Relaxed structures from a DFT study of Li on Ga's site next to O on N's site in GaN (P63mc)

They can include metastable forms and reference structures, such as a clean host or a free molecule. Learned potentials proposed many of the starting structures, and made any amorphous part.

A periodic cell (Ga149LiN149O, charge +1, net moment 2 μB), relaxed in DD-r2SCAN (18.4% exact exchange):
300
Lattice="15.8551 0 0 -7.9275 13.7309 0 0 0 15.4707" pbc="T T T"
Ga -1.595 4.585 0.048
Ga 11.101 4.576 0.003
Ga -3.169 7.321 0.004
O 0.011 1.7 1.907
N 3.154 1.823 1.941
N 6.336 1.83 1.943
N 9.515 1.831 1.943
N 12.701 1.835 1.942
N 4.753 4.576 1.941
N 7.924 4.576 1.942
N 11.093 4.573 1.946
N 1.756 4.679 1.881
N -3.174 7.332 1.946
N -0.008 7.337 1.944
N 3.174 7.33 1.941
N 6.338 7.318 1.943
N 9.511 7.319 1.943
N -4.76 10.065 1.941
N -1.59 10.076 1.942
N 1.584 10.074 1.943
N 4.757 10.067 1.94
N 7.926 10.061 1.941
N -6.344 12.797 1.939
N -3.175 12.814 1.942
N -0.002 12.818 1.942
N 3.174 12.819 1.943
N 6.345 12.804 1.94
N -1.601 4.597 1.956
Li -0.057 3.539 2.426
Ga 1.627 0.86 2.584
Ga 4.764 0.903 2.578
Ga 7.929 0.915 2.576
Ga 11.098 0.92 2.576
Ga 14.224 0.875 2.578
Ga 3.216 3.624 2.608
Ga 6.352 3.657 2.579
Ga 9.514 3.662 2.577
Ga 12.708 3.683 2.574
Ga -1.589 6.387 2.573
Ga 4.756 6.411 2.58
Ga 7.928 6.406 2.577
Ga 11.102 6.406 2.574
Ga 1.57 6.475 2.596
Ga 6.341 9.148 2.577
Ga 9.513 9.146 2.576
Ga -3.172 9.153 2.577
Ga -0.008 9.167 2.578
Ga 3.169 9.168 2.577
Ga -4.75 11.884 2.577
Ga -1.585 11.901 2.577
Ga 1.584 11.905 2.576
Ga 4.749 11.892 2.576
Ga 7.926 11.881 2.579
N 1.58 0.912 4.507
N 4.75 0.917 4.521
N 7.926 0.917 4.52
N 11.102 0.918 4.52
N 14.274 0.914 4.503
N 3.177 3.657 4.531
N 6.341 3.66 4.521
N 9.508 3.66 4.522
N 12.675 3.662 4.525
N -1.59 6.423 4.526
N 1.584 6.424 4.526
N 4.752 6.407 4.523
N 7.925 6.407 4.521
N 11.097 6.409 4.522
N -3.173 9.161 4.522
N -0.002 9.159 4.523
N 3.17 9.16 4.521
N 6.339 9.153 4.521
N 9.511 9.154 4.521
N -4.757 11.901 4.52
N -1.587 11.904 4.521
N 1.585 11.904 4.521
N 4.755 11.902 4.519
N 7.926 11.898 4.521
N 0 3.667 4.731
Ga -0.003 1.773 5.173
Ga 3.173 1.825 5.169
Ga 6.343 1.829 5.158
Ga 9.512 1.832 5.156
Ga 12.679 1.838 5.157
Ga -1.642 4.616 5.165
Ga 1.638 4.618 5.171
Ga 4.771 4.582 5.165
Ga 7.928 4.578 5.158
Ga 11.087 4.58 5.156
Ga -3.18 7.335 5.156
Ga -0.011 7.335 5.165
Ga 3.179 7.338 5.162
Ga 6.343 7.324 5.157
Ga 9.511 7.322 5.155
Ga -4.759 10.068 5.158
Ga -1.589 10.074 5.157
Ga 1.583 10.075 5.157
Ga 4.757 10.071 5.157
Ga 7.926 10.063 5.157
Ga -6.342 12.799 5.16
Ga -3.171 12.813 5.158
Ga -0.001 12.817 5.156
Ga 3.169 12.818 5.156
Ga 6.339 12.803 5.157
N -0.001 1.828 7.105
N 3.166 1.829 7.104
N 6.34 1.831 7.1
N 9.513 1.831 7.1
N 12.686 1.831 7.099
N -1.591 4.581 7.108
N 1.587 4.581 7.107
N 4.755 4.577 7.104
N 7.925 4.577 7.101
N 11.096 4.577 7.101
N -3.174 7.326 7.101
N -0.002 7.326 7.106
N 3.17 7.325 7.103
N 6.34 7.323 7.1
N 9.511 7.323 7.1
N -4.76 10.071 7.101
N -1.588 10.071 7.101
N 1.585 10.072 7.1
N 4.756 10.071 7.1
N 7.926 10.07 7.1
N -6.344 12.818 7.099
N -3.173 12.816 7.1
N -0.001 12.817 7.1
N 3.171 12.817 7.099
N 6.342 12.819 7.098
Ga 1.589 0.91 7.747
Ga 4.759 0.913 7.738
Ga 7.928 0.915 7.735
Ga 11.096 0.915 7.735
Ga 14.261 0.912 7.744
Ga -0.005 3.666 7.74
Ga 3.176 3.659 7.744
Ga 6.344 3.661 7.738
Ga 9.511 3.662 7.736
Ga 12.676 3.661 7.74
Ga -1.591 6.418 7.741
Ga 1.584 6.42 7.744
Ga 4.757 6.41 7.738
Ga 7.927 6.408 7.735
Ga 11.096 6.409 7.735
Ga -3.173 9.156 7.736
Ga -0.002 9.161 7.737
Ga 3.17 9.159 7.736
Ga 6.341 9.154 7.735
Ga 9.512 9.153 7.735
Ga -4.756 11.898 7.737
Ga -1.586 11.901 7.735
Ga 1.584 11.902 7.735
Ga 4.754 11.9 7.735
Ga 7.926 11.898 7.736
N 1.583 0.915 9.686
N 4.755 0.915 9.68
N 7.927 0.916 9.679
N 11.099 0.916 9.679
N 14.27 0.916 9.685
N -0.001 3.66 9.681
N 3.169 3.661 9.685
N 6.341 3.661 9.68
N 9.513 3.661 9.679
N 12.684 3.661 9.682
N -1.587 6.407 9.682
N 1.584 6.407 9.684
N 4.755 6.408 9.68
N 7.927 6.407 9.679
N 11.098 6.407 9.679
N -3.172 9.154 9.679
N -0.001 9.156 9.679
N 3.17 9.155 9.679
N 6.341 9.153 9.679
N 9.512 9.153 9.679
N -4.758 11.9 9.68
N -1.586 11.901 9.679
N 1.585 11.901 9.678
N 4.756 11.901 9.679
N 7.926 11.9 9.68
Ga -0.002 1.831 10.32
Ga 3.172 1.828 10.315
Ga 6.343 1.83 10.313
Ga 9.512 1.831 10.313
Ga 12.681 1.832 10.317
Ga -1.588 4.578 10.317
Ga 1.583 4.578 10.318
Ga 4.759 4.578 10.312
Ga 7.928 4.577 10.313
Ga 11.097 4.578 10.315
Ga -3.174 7.324 10.315
Ga -0.004 7.327 10.314
Ga 3.172 7.326 10.312
Ga 6.343 7.323 10.313
Ga 9.512 7.322 10.313
Ga -4.757 10.067 10.312
Ga -1.587 10.07 10.313
Ga 1.584 10.071 10.313
Ga 4.756 10.069 10.312
Ga 7.927 10.066 10.312
Ga -6.343 12.811 10.315
Ga -3.171 12.814 10.313
Ga -0.001 12.816 10.312
Ga 3.17 12.816 10.312
Ga 6.341 12.813 10.315
N 0 1.829 12.271
N 3.171 1.827 12.26
N 6.342 1.83 12.258
N 9.513 1.831 12.257
N 12.685 1.831 12.262
N -1.583 4.575 12.263
N 1.582 4.575 12.268
N 4.758 4.577 12.257
N 7.928 4.576 12.258
N 11.1 4.576 12.258
N -3.171 7.321 12.258
N -0.003 7.325 12.256
N 3.172 7.324 12.256
N 6.342 7.321 12.257
N 9.513 7.321 12.257
N -4.757 10.067 12.257
N -1.587 10.069 12.257
N 1.585 10.07 12.257
N 4.756 10.068 12.257
N 7.927 10.067 12.257
N -6.342 12.812 12.261
N -3.172 12.814 12.258
N 0 12.816 12.257
N 3.171 12.816 12.257
N 6.342 12.814 12.261
Ga 1.589 0.908 12.886
Ga 4.761 0.912 12.889
Ga 7.929 0.915 12.89
Ga 11.096 0.915 12.891
Ga 14.263 0.91 12.888
Ga -0.006 3.662 12.896
Ga 3.176 3.659 12.879
Ga 6.345 3.661 12.889
Ga 9.515 3.662 12.891
Ga 12.684 3.664 12.897
Ga -1.587 6.408 12.896
Ga 1.583 6.417 12.879
Ga 4.757 6.409 12.889
Ga 7.928 6.407 12.89
Ga 11.099 6.407 12.893
Ga -3.171 9.151 12.891
Ga -0.002 9.157 12.89
Ga 3.17 9.156 12.888
Ga 6.341 9.152 12.889
Ga 9.513 9.15 12.889
Ga -4.754 11.894 12.888
Ga -1.585 11.899 12.889
Ga 1.584 11.901 12.89
Ga 4.753 11.897 12.888
Ga 7.927 11.894 12.889
N 1.589 0.907 14.846
N 4.756 0.913 14.837
N 7.928 0.916 14.836
N 11.1 0.915 14.837
N 14.268 0.909 14.847
N 3.176 3.656 14.828
N 6.342 3.66 14.836
N 9.514 3.661 14.836
N 12.689 3.661 14.838
N -1.582 6.405 14.836
N 1.582 6.416 14.826
N 4.753 6.406 14.836
N 7.927 6.406 14.835
N 11.101 6.406 14.837
N -3.17 9.152 14.835
N 0 9.157 14.835
N 3.169 9.155 14.835
N 6.34 9.151 14.835
N 9.513 9.15 14.835
N -4.754 11.895 14.834
N -1.585 11.901 14.835
N 1.585 11.902 14.835
N 4.754 11.898 14.835
N 7.927 11.894 14.835
N 0 3.648 14.869
Ga 0.001 1.808 15.411
Ga 1.589 4.584 15.407
Ga 3.178 1.828 15.458
Ga 6.345 1.83 15.466
Ga 9.513 1.832 15.467
Ga 12.678 1.837 15.466
Ga 4.761 4.578 15.461
Ga 7.93 4.576 15.466
Ga -0.007 7.328 15.468
Ga 3.171 7.327 15.462
Ga 6.343 7.321 15.467
Ga 9.515 7.319 15.469
Ga -4.755 10.061 15.467
Ga -1.587 10.07 15.467
Ga 1.583 10.072 15.468
Ga 4.755 10.066 15.465
Ga 7.928 10.059 15.466
Ga -6.34 12.796 15.462
Ga -3.17 12.811 15.466
Ga 0 12.816 15.467
Ga 3.169 12.816 15.468
Ga 6.34 12.8 15.463

A periodic cell (Ga149LiN149O, net moment 1 μB), relaxed in DD-r2SCAN (18.4% exact exchange):
300
Lattice="15.8551 0 0 -7.9275 13.7309 0 0 0 15.4707" pbc="T T T"
Ga 0.001 1.832 -0.001
Ga 3.17 1.831 -0.001
Ga 6.342 1.83 0
Ga 9.513 1.83 -0.001
Ga 12.685 1.83 0
Ga 1.585 4.577 -0.001
Ga 4.756 4.577 -0.001
Ga 7.928 4.571 0.008
Ga 11.101 4.573 0.002
Ga -3.164 7.327 0
Ga 0.001 7.324 -0.001
Ga 3.17 7.324 0
Ga 6.337 7.327 0.008
Ga -4.75 10.075 0.001
Ga 1.585 10.07 -0.001
Ga 4.755 10.07 -0.001
Ga 7.924 10.074 0.002
Ga -3.17 12.817 -0.001
Ga 0 12.815 -0.001
Ga 3.171 12.816 -0.001
Ga 6.342 12.817 0
N 0 1.831 1.944
N 3.171 1.831 1.944
N 6.342 1.832 1.944
N 9.512 1.832 1.943
N 12.683 1.831 1.944
N -1.586 4.577 1.943
N 1.585 4.577 1.944
N 4.757 4.578 1.944
N 7.927 4.578 1.949
N 11.097 4.577 1.945
N -3.172 7.323 1.944
N 0 7.323 1.943
N 3.172 7.323 1.944
N 6.343 7.323 1.949
N 9.512 7.323 1.94
N -4.757 10.069 1.944
N -1.586 10.07 1.943
N 1.585 10.069 1.944
N 4.757 10.069 1.943
N 7.927 10.069 1.945
N -6.342 12.816 1.943
N -3.171 12.816 1.943
N 0 12.816 1.944
N 3.17 12.816 1.943
N 6.341 12.816 1.944
Ga 1.584 0.915 2.578
Ga 4.755 0.915 2.578
Ga 7.927 0.915 2.578
Ga 11.099 0.915 2.578
Ga 14.269 0.916 2.578
Ga -0.001 3.662 2.578
Ga 3.169 3.661 2.577
Ga 6.34 3.661 2.58
Ga 9.514 3.661 2.581
Ga 12.685 3.662 2.578
Ga -1.586 6.408 2.579
Ga 1.584 6.408 2.578
Ga 4.755 6.407 2.58
Ga 7.93 6.41 2.585
Ga 11.098 6.409 2.581
Ga -3.171 9.154 2.579
Ga -0.001 9.154 2.578
Ga 3.17 9.155 2.578
Ga 6.342 9.156 2.581
Ga 9.514 9.153 2.581
Ga -4.757 11.9 2.579
Ga -1.586 11.9 2.578
Ga 1.585 11.9 2.578
Ga 4.756 11.901 2.578
Ga 7.928 11.901 2.578
N 1.584 0.914 4.522
N 4.755 0.914 4.522
N 7.927 0.915 4.522
N 11.098 0.915 4.522
N 14.268 0.915 4.521
N -0.002 3.661 4.522
N 3.169 3.661 4.522
N 6.34 3.661 4.526
N 9.511 3.661 4.524
N 12.683 3.662 4.521
N -1.588 6.408 4.521
N 1.583 6.408 4.522
N 4.755 6.407 4.526
N 7.928 6.408 4.533
N 11.094 6.41 4.524
N -3.173 9.153 4.52
N -0.001 9.154 4.522
N 3.17 9.154 4.522
N 6.341 9.153 4.524
N 9.512 9.15 4.524
N -4.758 11.899 4.521
N -1.587 11.9 4.522
N 1.585 11.9 4.522
N 4.756 11.9 4.522
N 7.927 11.899 4.521
Ga -0.001 1.83 5.157
Ga 3.169 1.829 5.156
Ga 6.34 1.827 5.156
Ga 9.513 1.829 5.156
Ga 12.684 1.832 5.157
Ga -1.588 4.578 5.159
Ga 1.582 4.577 5.156
Ga 4.753 4.575 5.156
Ga 7.927 4.573 5.154
Ga 11.1 4.58 5.16
Ga -3.173 7.324 5.162
Ga -0.004 7.323 5.157
Ga 3.166 7.324 5.156
Ga 6.338 7.326 5.154
Ga 9.518 7.326 5.176
Ga -4.758 10.068 5.162
Ga -1.589 10.068 5.158
Ga 1.583 10.069 5.156
Ga 4.755 10.071 5.156
Ga 7.93 10.07 5.16
Ga -6.343 12.814 5.159
Ga -3.174 12.813 5.157
Ga -0.002 12.814 5.156
Ga 3.17 12.815 5.156
Ga 6.342 12.815 5.157
N -0.001 1.831 7.101
N 3.169 1.829 7.1
N 6.34 1.828 7.1
N 9.511 1.83 7.101
N 12.683 1.83 7.099
N -1.588 4.578 7.102
N 1.583 4.577 7.1
N 4.753 4.575 7.101
N 7.923 4.573 7.11
N 11.097 4.574 7.096
N -3.174 7.324 7.098
N -0.002 7.323 7.1
N 3.167 7.323 7.1
N 6.336 7.322 7.11
N 9.506 7.319 7.129
N -4.757 10.067 7.098
N -1.586 10.069 7.101
N 1.584 10.069 7.1
N 4.754 10.069 7.101
N 7.923 10.07 7.096
N -6.343 12.814 7.102
N -3.172 12.814 7.1
N -0.001 12.815 7.1
N 3.169 12.815 7.1
N 6.34 12.816 7.099
Ga 1.583 0.912 7.735
Ga 4.753 0.911 7.734
Ga 7.927 0.913 7.734
Ga 11.1 0.915 7.733
Ga 14.268 0.915 7.735
Ga -0.005 3.662 7.735
Ga 3.164 3.658 7.734
Ga 6.333 3.655 7.731
Ga 9.522 3.66 7.73
Ga 12.681 3.662 7.74
Ga -1.593 6.411 7.741
Ga 1.579 6.408 7.734
Ga 4.746 6.404 7.731
Ga 7.921 6.404 7.68
Ga -3.176 9.152 7.74
Ga -0.004 9.154 7.735
Ga 3.168 9.155 7.734
Ga 6.345 9.163 7.73
Ga -4.758 11.893 7.741
Ga -1.588 11.898 7.735
Ga 1.584 11.9 7.734
Ga 4.756 11.902 7.733
Ga 7.926 11.898 7.74
Ga 11.106 6.402 7.784
Ga 9.512 9.164 7.784
O 7.809 6.34 9.636
N 1.584 0.916 9.68
N 4.756 0.918 9.678
N 7.928 0.917 9.68
N 11.096 0.915 9.679
N 14.268 0.915 9.679
N 12.69 3.642 9.681
N 0 3.661 9.68
N 3.168 3.66 9.679
N 6.334 3.659 9.677
N 9.509 3.67 9.676
N -1.573 6.411 9.682
N 1.587 6.407 9.678
N 4.75 6.403 9.677
N 11.143 6.368 9.68
N 6.347 9.147 9.676
N -3.169 9.156 9.681
N 0.002 9.156 9.68
N 3.172 9.154 9.68
N 9.501 9.213 9.68
N -4.748 11.91 9.682
N -1.583 11.902 9.68
N 1.586 11.901 9.678
N 4.755 11.899 9.679
N 7.913 11.915 9.681
Li 9.497 7.314 10.079
Ga -0.002 1.83 10.311
Ga 3.168 1.827 10.311
Ga 6.338 1.822 10.311
Ga 9.515 1.831 10.31
Ga 12.686 1.828 10.312
Ga 7.923 4.529 10.31
Ga -1.591 4.581 10.307
Ga 1.581 4.577 10.311
Ga 4.747 4.572 10.313
Ga 11.11 4.601 10.303
Ga -3.201 7.312 10.298
Ga -0.002 7.325 10.311
Ga 3.161 7.325 10.311
Ga 6.297 7.344 10.31
Ga -4.782 10.05 10.298
Ga -1.592 10.066 10.31
Ga 1.584 10.071 10.312
Ga 4.757 10.072 10.31
Ga 7.954 10.068 10.303
Ga -6.342 12.81 10.307
Ga -3.171 12.814 10.311
Ga 0 12.814 10.312
Ga 3.169 12.815 10.312
Ga 6.34 12.819 10.312
N 7.925 4.581 12.239
N 6.344 7.32 12.239
N 0 1.831 12.257
N 3.172 1.832 12.257
N 6.344 1.832 12.256
N 9.512 1.834 12.256
N 12.684 1.826 12.259
N -1.584 4.577 12.257
N 1.587 4.578 12.257
N 4.756 4.577 12.257
N 11.104 4.565 12.26
N -3.156 7.327 12.257
N 0.008 7.326 12.258
N 3.173 7.325 12.256
N -4.746 10.081 12.257
N -1.582 10.072 12.258
N 1.588 10.071 12.257
N 4.759 10.067 12.256
N 7.92 10.081 12.26
N -6.342 12.817 12.257
N -3.165 12.822 12.258
N 0.002 12.817 12.257
N 3.17 12.816 12.257
N 6.337 12.819 12.259
N 9.517 7.326 12.492
Ga 1.585 0.916 12.889
Ga 4.757 0.916 12.891
Ga 7.929 0.915 12.891
Ga 11.099 0.915 12.891
Ga 14.27 0.916 12.892
Ga 0 3.662 12.889
Ga 3.167 3.66 12.892
Ga 6.335 3.655 12.891
Ga 9.521 3.662 12.89
Ga 12.691 3.653 12.889
Ga -1.575 6.409 12.886
Ga 1.586 6.408 12.891
Ga 4.747 6.406 12.891
Ga 7.882 6.382 12.905
Ga 11.159 6.378 12.889
Ga -3.169 9.156 12.887
Ga 0.001 9.156 12.89
Ga 3.171 9.156 12.891
Ga 6.346 9.161 12.89
Ga 9.518 9.222 12.889
Ga -4.751 11.909 12.886
Ga -1.584 11.901 12.89
Ga 1.586 11.901 12.891
Ga 4.756 11.901 12.891
Ga 7.924 11.911 12.889
N 1.586 0.917 14.835
N 4.757 0.918 14.836
N 7.928 0.917 14.836
N 11.098 0.916 14.836
N 14.27 0.916 14.837
N 0.001 3.662 14.835
N 3.172 3.663 14.836
N 6.344 3.664 14.833
N 9.51 3.664 14.834
N 12.685 3.66 14.836
N -1.582 6.408 14.835
N 1.588 6.408 14.836
N 4.759 6.409 14.833
N 7.922 6.405 14.841
N 11.105 6.405 14.839
N -3.17 9.155 14.836
N 0.001 9.155 14.836
N 3.172 9.154 14.836
N 6.342 9.151 14.834
N 9.513 9.161 14.839
N -4.755 11.904 14.835
N -1.585 11.902 14.836
N 1.586 11.901 14.836
N 4.756 11.9 14.836
N 7.927 11.902 14.836
Ga -1.584 4.578 15.469
Ga 9.518 7.326 15.467
Ga -1.584 10.071 15.469
Ga -6.341 12.817 15.469

A periodic cell (Ga149LiN149O, charge -1), relaxed in DD-r2SCAN (18.4% exact exchange):
300
Lattice="15.8551 0 0 -7.9275 13.7309 0 0 0 15.4707" pbc="T T T"
Ga 3.17 1.83 -0.001
Ga 6.342 1.831 -0.001
Ga 1.584 4.577 -0.001
Ga 4.757 4.578 -0.001
Ga 7.927 4.58 0.002
Ga 3.171 7.323 -0.001
Ga 6.344 7.321 0.002
Ga 1.585 10.069 -0.001
Ga -0.001 12.816 -0.001
Ga 3.171 12.816 -0.001
N 0 1.831 1.945
N 3.17 1.831 1.945
N 6.341 1.831 1.946
N 9.512 1.83 1.944
N 12.684 1.83 1.944
N -1.585 4.577 1.942
N 1.585 4.577 1.945
N 4.756 4.577 1.946
N 7.926 4.575 1.949
N 11.098 4.574 1.944
N -3.169 7.324 1.942
N 0.001 7.324 1.943
N 3.171 7.323 1.946
N 6.339 7.324 1.949
N 9.511 7.323 1.933
N -4.755 10.071 1.942
N -1.584 10.071 1.942
N 1.586 10.07 1.945
N 4.755 10.07 1.944
N 7.924 10.071 1.944
N -6.342 12.817 1.942
N -3.171 12.817 1.943
N 0 12.816 1.945
N 3.17 12.816 1.945
N 6.341 12.816 1.944
Ga 1.584 0.914 2.578
Ga 4.756 0.914 2.578
Ga 7.928 0.916 2.578
Ga 11.098 0.916 2.577
Ga 14.269 0.915 2.578
Ga -0.002 3.662 2.578
Ga 3.17 3.661 2.579
Ga 6.342 3.662 2.58
Ga 9.514 3.662 2.577
Ga 12.683 3.663 2.576
Ga -1.588 6.409 2.576
Ga 1.584 6.408 2.578
Ga 4.757 6.409 2.58
Ga 7.932 6.411 2.574
Ga 11.095 6.411 2.569
Ga -3.172 9.154 2.573
Ga -0.002 9.154 2.577
Ga 3.171 9.155 2.578
Ga 6.343 9.155 2.577
Ga 9.514 9.15 2.569
Ga -4.757 11.898 2.576
Ga -1.587 11.899 2.577
Ga 1.585 11.9 2.578
Ga 4.757 11.9 2.577
Ga 7.928 11.899 2.576
N 1.584 0.915 4.523
N 4.756 0.915 4.523
N 7.927 0.915 4.523
N 11.098 0.916 4.522
N 14.269 0.915 4.522
N -0.001 3.662 4.523
N 3.17 3.661 4.524
N 6.341 3.661 4.527
N 9.511 3.661 4.522
N 12.685 3.661 4.519
N -1.585 6.407 4.519
N 1.584 6.408 4.523
N 4.755 6.407 4.527
N 7.927 6.408 4.525
N 11.096 6.409 4.515
N -3.17 9.155 4.515
N 0 9.154 4.522
N 3.17 9.154 4.523
N 6.34 9.153 4.522
N 9.513 9.152 4.515
N -4.757 11.901 4.519
N -1.586 11.9 4.522
N 1.585 11.9 4.523
N 4.756 11.9 4.522
N 7.927 11.901 4.519
Ga -0.001 1.831 5.158
Ga 3.169 1.829 5.158
Ga 6.341 1.829 5.158
Ga 9.513 1.832 5.158
Ga 12.684 1.834 5.158
Ga -1.589 4.579 5.159
Ga 1.583 4.577 5.158
Ga 4.754 4.576 5.158
Ga 7.929 4.577 5.154
Ga 11.099 4.581 5.156
Ga -3.174 7.324 5.156
Ga -0.004 7.323 5.158
Ga 3.168 7.324 5.158
Ga 6.342 7.325 5.154
Ga 9.518 7.326 5.166
Ga -4.757 10.067 5.156
Ga -1.589 10.068 5.158
Ga 1.584 10.069 5.158
Ga 4.757 10.07 5.158
Ga 7.931 10.069 5.156
Ga -6.342 12.812 5.159
Ga -3.174 12.813 5.158
Ga -0.002 12.815 5.158
Ga 3.171 12.816 5.157
Ga 6.344 12.815 5.158
N -0.001 1.831 7.102
N 3.17 1.83 7.102
N 6.341 1.831 7.102
N 9.512 1.831 7.102
N 12.684 1.831 7.1
N -1.588 4.579 7.102
N 1.584 4.577 7.102
N 4.754 4.576 7.103
N 7.925 4.577 7.108
N 11.097 4.573 7.088
N -3.17 7.327 7.087
N -0.001 7.324 7.1
N 3.17 7.323 7.102
N 6.341 7.322 7.108
N 9.508 7.321 7.11
N -4.753 10.069 7.087
N -1.584 10.071 7.1
N 1.586 10.069 7.102
N 4.755 10.069 7.102
N 7.923 10.071 7.088
N -6.342 12.813 7.102
N -3.171 12.815 7.1
N 0 12.816 7.102
N 3.171 12.816 7.102
N 6.341 12.816 7.1
Ga 1.583 0.91 7.738
Ga 4.754 0.911 7.737
Ga 7.928 0.915 7.737
Ga 11.1 0.917 7.736
Ga 14.268 0.915 7.738
Ga -0.006 3.663 7.738
Ga 3.167 3.66 7.737
Ga 6.339 3.66 7.736
Ga 9.523 3.666 7.732
Ga 12.678 3.666 7.743
Ga -1.596 6.413 7.743
Ga 1.581 6.409 7.737
Ga 4.753 6.407 7.736
Ga 7.933 6.411 7.694
Ga -3.177 9.151 7.739
Ga -0.004 9.154 7.737
Ga 3.171 9.155 7.737
Ga 6.35 9.161 7.732
Ga -4.758 11.889 7.743
Ga -1.588 11.898 7.737
Ga 1.585 11.9 7.736
Ga 4.758 11.901 7.736
Ga 7.928 11.893 7.743
Ga 11.103 6.408 7.78
Ga 9.515 9.159 7.78
O 7.795 6.332 9.624
N 1.585 0.916 9.681
N 4.758 0.919 9.681
N 7.929 0.918 9.682
N 11.096 0.916 9.68
N 14.268 0.915 9.681
N 12.689 3.643 9.682
N 0 3.661 9.681
N 3.169 3.661 9.681
N 6.338 3.661 9.68
N 9.508 3.673 9.675
N -1.569 6.412 9.682
N 1.589 6.408 9.681
N 4.753 6.405 9.68
N 11.158 6.366 9.654
N 6.349 9.145 9.675
N -3.167 9.157 9.677
N 0.004 9.157 9.681
N 3.173 9.154 9.682
N 9.506 9.227 9.654
N -4.745 11.913 9.682
N -1.581 11.903 9.681
N 1.586 11.901 9.68
N 4.755 11.899 9.68
N 7.913 11.915 9.682
Ga -0.002 1.83 10.313
Ga 3.169 1.828 10.314
Ga 6.34 1.827 10.316
Ga 9.516 1.838 10.313
Ga 12.686 1.832 10.316
Ga 7.928 4.543 10.322
Ga -1.595 4.583 10.308
Ga 1.581 4.577 10.314
Ga 4.752 4.575 10.316
Ga 11.107 4.616 10.308
Ga -3.209 7.31 10.302
Ga -0.003 7.324 10.314
Ga 3.166 7.324 10.316
Ga 6.312 7.341 10.322
Li 9.549 7.344 10.316
Ga -4.788 10.044 10.302
Ga -1.595 10.064 10.312
Ga 1.585 10.07 10.314
Ga 4.764 10.069 10.313
Ga 7.965 10.057 10.308
Ga -6.342 12.805 10.308
Ga -3.172 12.813 10.314
Ga 0 12.815 10.314
Ga 3.171 12.816 10.314
Ga 6.343 12.817 10.316
N 7.922 4.584 12.246
N 6.345 7.316 12.246
N 0 1.831 12.259
N 3.171 1.832 12.259
N 6.342 1.834 12.26
N 9.512 1.834 12.258
N 12.685 1.829 12.262
N -1.585 4.577 12.257
N 1.586 4.577 12.259
N 4.754 4.576 12.259
N 11.102 4.571 12.26
N -3.167 7.324 12.258
N 0.004 7.324 12.261
N 3.173 7.322 12.26
N 9.505 7.319 12.326
N -4.754 10.074 12.258
N -1.583 10.071 12.259
N 1.587 10.07 12.26
N 4.758 10.067 12.258
N 7.924 10.076 12.26
N -6.342 12.817 12.257
N -3.169 12.819 12.261
N 0.001 12.818 12.26
N 3.171 12.816 12.259
N 6.34 12.818 12.262
Ga 1.584 0.912 12.889
Ga 4.756 0.915 12.892
Ga 7.929 0.918 12.891
Ga 11.099 0.918 12.891
Ga 14.269 0.915 12.892
Ga -0.004 3.663 12.889
Ga 3.169 3.661 12.893
Ga 6.344 3.667 12.892
Ga 9.519 3.673 12.886
Ga 12.68 3.667 12.888
Ga -1.594 6.412 12.885
Ga 1.584 6.409 12.892
Ga 4.761 6.407 12.892
Ga 7.963 6.429 12.886
Ga 11.068 6.427 12.863
Ga -3.179 9.15 12.881
Ga 9.514 9.119 12.863
Ga -0.003 9.154 12.89
Ga 3.173 9.154 12.891
Ga 6.355 9.154 12.886
Ga -4.758 11.891 12.885
Ga -1.587 11.899 12.89
Ga 1.586 11.901 12.892
Ga 4.759 11.899 12.891
Ga 7.929 11.894 12.888
N 1.585 0.917 14.836
N 4.757 0.917 14.838
N 7.927 0.916 14.837
N 11.097 0.915 14.837
N 14.269 0.916 14.839
N 0.001 3.661 14.836
N 3.171 3.662 14.838
N 6.341 3.661 14.837
N 9.509 3.663 14.835
N 12.686 3.659 14.837
N -1.581 6.407 14.835
N 1.587 6.408 14.838
N 4.755 6.408 14.837
N 7.913 6.4 14.849
N 11.108 6.402 14.842
N -3.17 9.155 14.835
N 0.001 9.155 14.837
N 3.171 9.154 14.837
N 6.341 9.151 14.835
N 9.512 9.166 14.842
N -4.755 11.904 14.835
N -1.584 11.902 14.837
N 1.586 11.901 14.838
N 4.755 11.9 14.837
N 7.926 11.903 14.837
Ga 9.515 7.325 15.44
Ga 0 1.831 15.469
Ga 9.513 1.835 15.468
Ga 12.684 1.833 15.468
Ga -1.587 4.579 15.466
Ga 11.1 4.583 15.464
Ga -3.174 7.321 15.462
Ga -0.002 7.323 15.467
Ga -4.76 10.068 15.462
Ga -1.589 10.068 15.466
Ga 4.759 10.068 15.468
Ga 7.933 10.068 15.464
Ga -6.342 12.814 15.466
Ga -3.172 12.815 15.467
Ga 6.343 12.815 15.468
